Relaxed structures from a DFT study of the reaction O-H* + SiMe3(NC4H8) → O-SiMe3* + pyrrolidine (first ligand exchange) on hydroxylated α-Al2O3(0001), with 15.3 bridging OH per nm²

They can include metastable forms and reference structures, such as a clean host or a free molecule. Learned potentials proposed many of the starting structures, and made any amorphous part.

A slab (Al49C3H29O84Si), relaxed in r2SCAN+rVV10 with the first 35 atoms held:
166
Lattice="12.5758 0 0 -6.2879 10.891 0 0 0 25" pbc="T T F"
Al 0.001 0 6
Al 8.085 1.556 6
Al 3.594 3.112 6
Al -0.897 4.668 6
Al 7.187 6.224 6
Al 2.696 7.78 6
Al -1.796 9.335 6
O 11.002 0.59 6.137
O 1.299 1.069 6.137
O 3.871 1.453 6.137
O 6.511 2.146 6.137
O 9.383 2.625 6.137
O -0.621 3.009 6.137
O 2.019 3.702 6.137
O 4.892 4.181 6.137
O 7.464 4.565 6.137
O -2.472 5.258 6.137
O 0.401 5.737 6.137
O 2.972 6.121 6.137
O 5.612 6.814 6.137
O -4.091 7.293 6.137
O -1.519 7.677 6.137
O 1.121 8.369 6.137
O 3.994 8.848 6.137
O 6.565 9.233 6.137
O -3.37 9.925 6.137
O -0.498 10.404 6.137
O 2.074 10.789 6.137
Al 5.391 1.038 7.002
Al 0.899 2.594 7.002
Al 8.984 4.149 7.002
Al 4.492 5.705 7.002
Al 0.001 7.261 7.002
Al -4.491 8.817 7.002
Al 3.594 10.373 7.002
Al 2.695 0.518 7.278
Al 10.78 2.075 7.28
Al 6.289 3.63 7.28
Al 1.797 5.188 7.283
Al -2.693 6.742 7.28
Al 5.389 8.3 7.282
Al 0.9 9.854 7.28
O 4.278 0.063 8.277
O 6.79 0.561 8.276
O 9.598 0.936 8.277
O -0.214 1.622 8.278
O 2.299 2.114 8.273
O 5.106 2.489 8.278
O 7.867 3.18 8.282
O 10.38 3.672 8.276
O 0.617 4.047 8.279
O 3.376 4.736 8.284
O 5.888 5.226 8.277
O 8.697 5.6 8.279
O -1.11 6.286 8.282
O 1.405 6.782 8.286
O 4.201 7.152 8.291
O 6.969 7.845 8.277
O -3.09 8.337 8.273
O -0.277 8.709 8.279
O 2.475 9.403 8.282
O 4.992 9.895 8.275
O -4.772 10.269 8.276
Al 3.592 3.11 9.144
Al -0.896 4.662 9.148
Al 7.182 6.225 9.144
Al -1.789 9.329 9.144
Al 0.002 0 9.151
Al 8.088 1.556 9.151
Al 2.694 7.788 9.172
Al 5.393 1.032 9.606
Al 0.896 2.593 9.61
Al 8.979 4.153 9.61
Al 4.482 5.708 9.616
Al 0.008 7.255 9.616
Al -4.491 8.82 9.604
Al 3.592 10.376 9.614
O -0.63 3.235 10.448
O 6.569 9.467 10.449
O 8.361 0.128 10.461
O 11.188 0.487 10.461
O 1.117 0.965 10.464
O 3.871 1.662 10.457
O 6.693 2.036 10.464
O 9.192 2.528 10.468
O 2.21 3.577 10.46
O 4.703 4.074 10.468
O 7.456 4.795 10.471
O -2.287 5.148 10.465
O 0.228 5.639 10.488
O 2.961 6.325 10.514
O 5.797 6.706 10.463
O 8.305 7.187 10.453
O -1.518 7.894 10.456
O 1.312 8.236 10.489
O 3.801 8.742 10.456
O -3.18 9.806 10.46
O -0.674 10.295 10.457
Al 2.697 0.496 11.383
Al 10.779 2.08 11.384
Al 6.283 3.632 11.373
Al 1.809 5.163 11.424
Al -2.693 6.74 11.38
Al 5.396 8.334 11.377
Al 0.919 9.847 11.382
Al -0.015 0.034 11.728
Al 8.057 1.587 11.726
Al 3.566 3.079 11.704
Al -0.915 4.691 11.715
Al 7.175 6.267 11.705
Al -1.806 9.348 11.708
Al 2.697 7.765 11.77
O 0.631 4.195 12.519
O -0.265 8.871 12.547
O 6.94 0.443 12.61
H 4.839 0.579 12.639
O 9.599 1.123 12.567
O -0.419 1.559 12.621
O 2.446 1.966 12.608
H 0.331 2.177 12.629
O 5.122 2.658 12.552
O 7.641 3.124 12.622
O -2.04 3.569 12.608
H 8.398 3.734 12.649
O 3.162 4.569 12.643
O 5.989 5.171 12.62
O 8.697 5.768 12.568
O -1.317 6.214 12.625
H -0.596 6.865 12.62
O 4.273 7.457 12.589
O 6.788 7.788 12.598
O -2.934 8.221 12.599
H 7.536 8.407 12.631
O 2.291 9.325 12.608
O 5.127 9.819 12.574
H 3.064 9.915 12.63
O -4.763 10.422 12.557
O -2.207 10.863 12.622
H 3.978 5.081 12.67
O 1.656 6.657 12.819
H 4.685 6.653 12.912
H 7.335 0.158 13.438
H 2.839 1.681 13.436
H -1.653 3.277 13.437
H 0.812 4.34 13.446
H 6.38 4.878 13.449
H -2.554 7.946 13.436
H 5.376 9.447 13.422
H 9.78 1.351 13.478
H 5.306 2.84 13.472
H 8.854 6.048 13.469
H -0.129 9.143 13.454
H -4.598 10.65 13.471
Si 1.708 6.634 14.475
H 4.005 5.746 14.917
H 1.256 9.053 14.885
H -0.243 5.095 14.965
H 3.977 7.509 15.06
H -0.237 8.09 15.118
H 1.3 4.208 15.164
C 0.803 5.179 15.27
C 3.411 6.598 15.254
C 0.847 8.112 15.257
H 0.803 5.393 16.343
H 3.278 6.498 16.336
H 1.027 8.079 16.335

A slab (Al49C3H29O84Si), relaxed in r2SCAN+rVV10 with the first 35 atoms held:
166
Lattice="12.5758 0 0 -6.2879 10.891 0 0 0 25" pbc="T T F"
Al 0.001 0 6
Al 8.085 1.556 6
Al 3.594 3.112 6
Al -0.897 4.668 6
Al 7.187 6.224 6
Al 2.696 7.78 6
Al -1.796 9.335 6
O 11.002 0.59 6.137
O 1.299 1.069 6.137
O 3.871 1.453 6.137
O 6.511 2.146 6.137
O 9.383 2.625 6.137
O -0.621 3.009 6.137
O 2.019 3.702 6.137
O 4.892 4.181 6.137
O 7.464 4.565 6.137
O -2.472 5.258 6.137
O 0.401 5.737 6.137
O 2.972 6.121 6.137
O 5.612 6.814 6.137
O -4.091 7.293 6.137
O -1.519 7.677 6.137
O 1.121 8.369 6.137
O 3.994 8.848 6.137
O 6.565 9.233 6.137
O -3.37 9.925 6.137
O -0.498 10.404 6.137
O 2.074 10.789 6.137
Al 5.391 1.038 7.002
Al 0.899 2.594 7.002
Al 8.984 4.149 7.002
Al 4.492 5.705 7.002
Al 0.001 7.261 7.002
Al -4.491 8.817 7.002
Al 3.594 10.373 7.002
Al 2.696 0.518 7.279
Al 10.78 2.075 7.28
Al 6.288 3.631 7.28
Al 1.797 5.189 7.283
Al -2.694 6.742 7.28
Al 5.388 8.3 7.283
Al 0.9 9.854 7.281
O 4.278 0.062 8.278
O 6.789 0.561 8.276
O 9.599 0.936 8.276
O -0.214 1.623 8.28
O 2.298 2.114 8.272
O 5.105 2.488 8.276
O 7.867 3.18 8.282
O 10.381 3.671 8.276
O 0.615 4.047 8.28
O 3.375 4.737 8.285
O 5.889 5.227 8.277
O 8.697 5.6 8.278
O -1.109 6.286 8.284
O 1.405 6.781 8.287
O 4.201 7.152 8.29
O 6.968 7.846 8.278
O -3.091 8.336 8.274
O -0.278 8.71 8.278
O 2.476 9.402 8.282
O 4.992 9.896 8.275
O -4.773 10.268 8.276
Al 3.591 3.111 9.14
Al 7.181 6.225 9.144
Al -1.79 9.329 9.145
Al 0.002 0.001 9.153
Al 8.089 1.555 9.15
Al -0.898 4.662 9.15
Al 2.694 7.789 9.171
Al 5.392 1.032 9.606
Al 0.895 2.593 9.611
Al 8.977 4.153 9.61
Al 4.481 5.709 9.617
Al 0.009 7.254 9.617
Al -4.493 8.821 9.605
Al 3.594 10.377 9.613
O 8.302 7.186 10.45
O 8.36 0.133 10.453
O 11.188 0.489 10.463
O 1.116 0.964 10.465
O 3.868 1.66 10.454
O 6.691 2.036 10.464
O 9.192 2.529 10.468
O -0.623 3.238 10.46
O 2.202 3.578 10.461
O 4.704 4.069 10.458
O 7.453 4.796 10.47
O -2.287 5.147 10.459
O 0.233 5.638 10.495
O 2.965 6.331 10.517
O 5.79 6.708 10.471
O -1.515 7.898 10.457
O 1.309 8.236 10.486
O 3.808 8.741 10.455
O 6.568 9.467 10.452
O -3.179 9.805 10.46
O -0.674 10.294 10.463
Al 2.697 0.493 11.385
Al 10.778 2.082 11.388
Al 6.28 3.633 11.371
Al 1.813 5.17 11.431
Al -2.696 6.74 11.373
Al 5.396 8.336 11.388
Al 0.92 9.849 11.374
Al -0.015 0.037 11.73
Al 8.054 1.589 11.725
Al 3.566 3.075 11.694
Al -0.915 4.694 11.719
Al 7.173 6.267 11.707
Al -1.803 9.345 11.712
Al 2.705 7.773 11.769
O 5.119 2.657 12.549
O 6.944 0.442 12.615
H 4.836 0.582 12.641
O 9.597 1.126 12.566
O -0.42 1.56 12.625
O 2.443 1.966 12.602
H 0.332 2.176 12.642
O 7.637 3.127 12.619
O -2.044 3.572 12.606
H 8.394 3.739 12.644
O 0.627 4.221 12.567
O 3.165 4.568 12.605
O 5.982 5.172 12.618
O 8.694 5.765 12.562
O -1.332 6.22 12.6
H -0.609 6.867 12.624
O 4.269 7.468 12.633
O 6.789 7.788 12.599
O -2.944 8.223 12.592
H 7.539 8.405 12.63
O -0.265 8.868 12.576
O 2.297 9.347 12.562
O 5.127 9.822 12.577
H 3.064 9.944 12.593
O -4.763 10.422 12.558
O -2.207 10.862 12.623
H 3.981 5.072 12.678
O 1.674 6.68 12.827
H 4.68 6.634 12.877
H 7.368 0.148 13.426
H 2.827 1.691 13.438
H -1.671 3.286 13.443
H -2.58 7.948 13.436
H 5.368 9.451 13.428
H 9.781 1.333 13.481
H 5.298 2.844 13.47
H 0.791 4.421 13.488
H 6.363 4.88 13.451
H 8.866 6.026 13.467
H -0.144 9.197 13.468
H -4.596 10.646 13.472
Si 1.739 6.705 14.486
H 4.082 5.938 14.937
H -0.165 5.07 15.047
H -0.716 6.728 14.998
H 2.961 8.823 14.962
H 1.23 9.127 15.025
H 2.957 4.585 15.078
C 3.082 5.65 15.27
C 0.134 6.098 15.266
C 2.004 8.394 15.257
H 0.277 6.162 16.349
H 2.005 8.249 16.343
H 3.039 5.816 16.351

A slab (Al49C3H29O84Si), relaxed in r2SCAN+rVV10 with the first 35 atoms held:
166
Lattice="12.5758 0 0 -6.2879 10.891 0 0 0 25" pbc="T T F"
Al 0.001 0 6
Al 8.085 1.556 6
Al 3.594 3.112 6
Al -0.897 4.668 6
Al 7.187 6.224 6
Al 2.696 7.78 6
Al -1.796 9.335 6
O 11.002 0.59 6.137
O 1.299 1.069 6.137
O 3.871 1.453 6.137
O 6.511 2.146 6.137
O 9.383 2.625 6.137
O -0.621 3.009 6.137
O 2.019 3.702 6.137
O 4.892 4.181 6.137
O 7.464 4.565 6.137
O -2.472 5.258 6.137
O 0.401 5.737 6.137
O 2.972 6.121 6.137
O 5.612 6.814 6.137
O -4.091 7.293 6.137
O -1.519 7.677 6.137
O 1.121 8.369 6.137
O 3.994 8.848 6.137
O 6.565 9.233 6.137
O -3.37 9.925 6.137
O -0.498 10.404 6.137
O 2.074 10.788 6.137
Al 5.39 1.038 7.002
Al 0.899 2.594 7.002
Al 8.984 4.149 7.002
Al 4.492 5.705 7.002
Al 0.001 7.261 7.002
Al -4.49 8.817 7.002
Al 3.594 10.373 7.002
Al 2.695 0.519 7.279
Al 10.78 2.075 7.28
Al 6.289 3.631 7.28
Al 1.798 5.188 7.283
Al -2.694 6.742 7.281
Al 5.39 8.298 7.282
Al 0.899 9.854 7.28
O 4.276 0.065 8.277
O 6.79 0.56 8.276
O 9.598 0.933 8.278
O -0.215 1.622 8.278
O 2.298 2.115 8.276
O 5.107 2.489 8.278
O 7.869 3.177 8.28
O 10.381 3.672 8.276
O 0.617 4.048 8.28
O 3.376 4.736 8.285
O 5.89 5.225 8.274
O 8.7 5.601 8.278
O -1.111 6.287 8.283
O 1.401 6.784 8.285
O 4.202 7.153 8.289
O 6.971 7.845 8.277
O -3.091 8.338 8.275
O -0.28 8.711 8.28
O 2.475 9.401 8.283
O 4.992 9.894 8.277
O -4.774 10.269 8.277
Al 0.002 0.001 9.149
Al 3.594 3.111 9.149
Al -0.896 4.664 9.149
Al 7.185 6.221 9.147
Al -1.792 9.334 9.144
Al 8.087 1.555 9.15
Al 2.692 7.783 9.166
Al 5.391 1.038 9.608
Al 0.899 2.596 9.611
Al 8.982 4.151 9.609
Al 4.483 5.706 9.618
Al 0.001 7.259 9.615
Al -4.492 8.818 9.607
Al 3.591 10.372 9.611
O -0.628 3.235 10.45
O 8.362 0.121 10.464
O 11.187 0.479 10.465
O 1.113 0.966 10.465
O 3.873 1.672 10.461
O 6.697 2.033 10.467
O 9.198 2.522 10.465
O 2.213 3.584 10.462
O 4.711 4.075 10.464
O 7.465 4.788 10.463
O -2.285 5.148 10.466
O 0.225 5.643 10.488
O 2.95 6.338 10.5
O 5.804 6.699 10.453
O 8.299 7.189 10.461
O -1.524 7.898 10.457
O 1.304 8.246 10.49
O 3.8 8.741 10.46
O 6.565 9.459 10.456
O -3.187 9.814 10.461
O -0.681 10.3 10.456
Al 2.695 0.516 11.383
Al 10.783 2.077 11.381
Al 6.294 3.629 11.384
Al 1.808 5.168 11.418
Al -2.699 6.742 11.381
Al 5.394 8.302 11.368
Al 0.904 9.852 11.384
Al 12.553 0.02 11.722
Al 8.065 1.575 11.722
Al 3.583 3.119 11.714
Al -0.917 4.694 11.717
Al 7.163 6.246 11.718
Al -1.82 9.357 11.706
Al 2.674 7.781 11.758
O 0.631 4.202 12.516
O 4.258 7.319 12.504
O -0.279 8.88 12.545
O 6.942 0.44 12.61
H 4.825 0.597 12.645
O 9.609 1.106 12.566
O -0.419 1.546 12.622
O 2.453 1.996 12.612
H 0.339 2.154 12.628
O 5.123 2.648 12.564
O 7.667 3.098 12.627
O -2.035 3.562 12.611
H 8.421 3.711 12.647
O 3.182 4.629 12.625
O 6.045 5.111 12.615
H 3.923 5.257 12.645
O 8.706 5.769 12.565
O -1.319 6.217 12.628
H -0.597 6.867 12.614
O 6.769 7.77 12.618
O -2.944 8.226 12.6
H 7.524 8.382 12.642
O 2.283 9.322 12.634
O 5.138 9.782 12.6
H 3.045 9.927 12.648
O -4.767 10.435 12.563
O -2.216 10.873 12.623
O 1.627 6.682 12.819
H 7.337 0.157 13.438
H 2.858 1.7 13.431
H -1.637 3.267 13.433
H 0.83 4.323 13.442
H 6.463 4.815 13.428
H 4.484 7.43 13.424
H -2.563 7.952 13.437
H -0.159 9.166 13.449
H 5.513 9.477 13.429
H 9.776 1.364 13.472
H 5.283 2.914 13.469
H 8.87 6.033 13.47
H -4.603 10.688 13.471
Si 1.654 6.672 14.468
H 4.086 6.205 14.948
H -0.479 7.891 15.009
H 0.926 9 15.017
H 1.625 4.201 15.07
H -0.031 4.884 15.075
H 3.719 7.949 15.106
C 1.023 5.09 15.281
C 3.338 6.936 15.265
C 0.579 7.993 15.262
H 3.211 6.82 16.345
H 0.66 7.885 16.348
H 1.098 5.261 16.359

A slab (Al49C3H29O84Si), relaxed in r2SCAN+rVV10 with the first 35 atoms held:
166
Lattice="12.5758 0 0 -6.2879 10.891 0 0 0 25" pbc="T T F"
Al 0.001 0 6
Al 8.085 1.556 6
Al 3.594 3.112 6
Al -0.897 4.668 6
Al 7.187 6.224 6
Al 2.696 7.78 6
Al -1.796 9.335 6
O 11.002 0.59 6.137
O 1.299 1.069 6.137
O 3.871 1.453 6.137
O 6.511 2.146 6.137
O 9.383 2.625 6.137
O -0.621 3.009 6.137
O 2.019 3.702 6.137
O 4.892 4.181 6.137
O 7.464 4.565 6.137
O -2.472 5.258 6.137
O 0.401 5.737 6.137
O 2.972 6.121 6.137
O 5.612 6.814 6.137
O -4.091 7.293 6.137
O -1.519 7.677 6.137
O 1.121 8.369 6.137
O 3.994 8.848 6.137
O 6.565 9.233 6.137
O -3.37 9.925 6.137
O -0.498 10.404 6.137
O 2.074 10.789 6.137
Al 5.391 1.038 7.002
Al 0.899 2.594 7.002
Al 8.984 4.149 7.002
Al 4.492 5.705 7.002
Al 0.001 7.261 7.002
Al -4.491 8.817 7.002
Al 3.594 10.373 7.002
Al 2.695 0.519 7.279
Al 10.78 2.075 7.28
Al 6.289 3.631 7.28
Al 1.797 5.19 7.283
Al -2.693 6.742 7.28
Al 5.39 8.298 7.281
Al 0.9 9.854 7.281
O 4.274 0.067 8.279
O 6.788 0.56 8.277
O 9.598 0.932 8.278
O -0.215 1.622 8.277
O 2.297 2.116 8.279
O 5.104 2.487 8.279
O 7.87 3.176 8.28
O 10.384 3.671 8.276
O 0.616 4.047 8.282
O 3.375 4.737 8.283
O 5.891 5.224 8.272
O 8.702 5.599 8.277
O -1.111 6.288 8.283
O 1.4 6.785 8.283
O 4.204 7.153 8.287
O 6.972 7.844 8.277
O -3.092 8.339 8.274
O -0.281 8.713 8.279
O 2.476 9.401 8.282
O 4.992 9.893 8.275
O -4.775 10.269 8.277
Al 0 0.001 9.144
Al 3.592 3.115 9.145
Al 7.188 6.217 9.146
Al -1.793 9.333 9.146
Al 8.087 1.554 9.151
Al -0.896 4.667 9.155
Al 2.692 7.782 9.167
Al 5.388 1.039 9.609
Al 0.9 2.601 9.611
Al 8.988 4.147 9.61
Al 4.484 5.708 9.614
Al 0.001 7.263 9.618
Al -4.491 8.812 9.605
Al 3.588 10.369 9.61
O 5.809 6.693 10.45
O 8.36 0.121 10.463
O 11.184 0.472 10.463
O 1.106 0.967 10.469
O 3.864 1.677 10.47
O 6.696 2.032 10.467
O 9.2 2.518 10.467
O -0.623 3.223 10.457
O 2.21 3.593 10.471
O 4.718 4.073 10.455
O 7.47 4.784 10.461
O -2.278 5.139 10.465
O 0.225 5.648 10.491
O 2.956 6.347 10.489
O 8.305 7.184 10.46
O -1.526 7.903 10.455
O 1.306 8.252 10.487
O 3.803 8.742 10.46
O 6.563 9.451 10.453
O -3.191 9.817 10.46
O -0.688 10.304 10.461
Al 2.685 0.517 11.373
Al 10.785 2.07 11.384
Al 6.3 3.626 11.383
Al 1.814 5.208 11.436
Al -2.687 6.737 11.379
Al 5.394 8.284 11.367
Al 0.9 9.854 11.388
Al 8.068 1.572 11.723
Al 3.593 3.136 11.701
Al -0.898 4.679 11.726
Al 7.173 6.239 11.716
Al -1.826 9.366 11.713
Al 6.249 10.874 11.713
Al 2.678 7.794 11.761
O 4.26 7.307 12.501
O -0.285 8.889 12.541
O 4.048 0.006 12.618
O 6.937 0.444 12.606
H 4.804 0.617 12.647
O 9.611 1.102 12.567
O -0.431 1.496 12.639
H 0.406 1.976 12.635
O 2.4 2.053 12.622
O 5.114 2.646 12.567
O 7.668 3.095 12.626
O -2.013 3.547 12.615
H 8.419 3.713 12.646
O 0.649 4.315 12.573
O 3.21 4.643 12.609
O 6.052 5.105 12.61
H 3.951 5.271 12.635
O 8.715 5.762 12.562
O -1.319 6.214 12.613
H -0.589 6.854 12.612
O 6.776 7.761 12.615
O -2.949 8.23 12.6
H 7.538 8.364 12.634
O 2.277 9.329 12.635
O 5.131 9.756 12.597
O -4.769 10.446 12.551
H 3.033 9.941 12.654
O 1.636 6.691 12.792
H 1.064 3.53 12.935
H 7.312 0.159 13.443
H 2.786 1.753 13.45
H 6.458 4.817 13.431
H 4.467 7.429 13.425
H -2.572 7.957 13.44
H 5.494 9.461 13.435
H 9.771 1.36 13.475
H 5.263 2.936 13.467
H -1.624 3.279 13.451
H 8.888 6.009 13.47
H -0.137 9.108 13.46
H -4.582 10.615 13.473
Si 1.638 6.588 14.447
H 1.891 4.146 14.908
H -0.613 7.619 14.898
H 0.192 4.636 15.04
H 4.087 6.368 15.013
H 3.583 8.088 15.028
H 0.693 8.827 15.107
C 1.22 4.94 15.235
C 0.412 7.778 15.24
C 3.275 7.062 15.252
H 1.341 5.062 16.317
H 3.127 7.01 16.335
H 0.421 7.59 16.318

A molecule (C4H9N), relaxed in r2SCAN+rVV10:
14
C4H9N
H 0.678 1.043 -1.451
C 0.591 -0.927 0.431
C -0.851 -0.812 -0.117
C -1.027 0.698 -0.403
N 0.317 1.27 -0.53
C 1.095 0.531 0.468
H 0.63 -1.402 1.412
H 1.211 -1.524 -0.241
H -0.965 -1.394 -1.033
H -1.595 -1.179 0.592
H -1.619 0.907 -1.294
H -1.519 1.185 0.444
H 0.89 0.974 1.447
H 2.163 0.63 0.276
